Computed properties of Hf2PtGe2 (C2/m)

The starting structure is a guess, made by putting other elements into a known structure and scaling its cell.

The geometry is from r2SCAN (our DFT code, 500 eV cutoff) under symmetry constraints. Single-point runs followed with the hybrid HSE06 (our DFT code). Values from PBEsol (our DFT code) and the machine-learned potential SevenNet-0 follow a separate relaxation.

Computing times, on virtual CPUs of a shared AMD EPYC server
Method | k-points | One run
r2SCAN (our DFT code) | 8×8×4 | 2.1 min on 1 CPU
r2SCAN (VASP) | 8×8×4 | not given
PBEsol (our DFT code) | 8×8×4 | 92 s on 1 CPU
r2SCAN+SOC (our DFT code) | 8×8×4 | 1.7 min on 4 CPUs
HSE06 (our DFT code) | 8×8×4 | 82 s on 12 CPUs
SevenNet-0 | n/a | under 1 s on 1 CPU
One run is the wall time to compute the 10-atom cell from scratch, at fixed geometry with those k-points, plus any analysis of its bands, orbitals and charges, which differs between methods.

HSE06 tends to make a metal's bands too wide and its moments too large, so a GGA is often nearer to measurement. The density of states is a broadened average over interpolated bands, and can be 20% or more from the value at the Fermi level itself.

The crystal is monoclinic (C2/m). Its primitive cell in fractional coordinates:
a, b, c = 5.398, 5.398, 9.834 Å; α, β, γ = 115°, 115°, 43.93°
Ge 0.3605 0.3605 0.948
Ge 0.6395 0.6395 0.052
Ge 0.4546 0.4546 0.61
Ge 0.5454 0.5454 0.39
Hf 0.0103 0.0103 0.1837
Hf 0.9897 0.9897 0.8163
Hf 0.1808 0.1808 0.6041
Hf 0.8192 0.8192 0.3959
Pt 0.2869 0.2869 0.1684
Pt 0.7131 0.7131 0.8316

Property | r2SCAN | HSE06 | PBEsol | SevenNet-0
Formation energy (eV/atom) | −0.805 | n/a | −0.815 | −0.805
Volume per atom (Å³) | 17.70 | n/a | 17.40 | 18.07
Bulk modulus (GPa) | n/a | n/a | 165 | 142
Density of states at E_F (states/eV per atom) | 0.36 | 0.24 | 0.41 | n/a
Shear modulus (GPa) | n/a | n/a | 62 | 25
Debye temperature from elasticity (K) | n/a | n/a | 279 | 179
Highest phonon at Γ (cm⁻¹) | n/a | n/a | 263 | 255

It has no band gap in r2SCAN. It has none in HSE06 either.

At 0 K, PBEsol finds no imaginary vibration at the zone centre.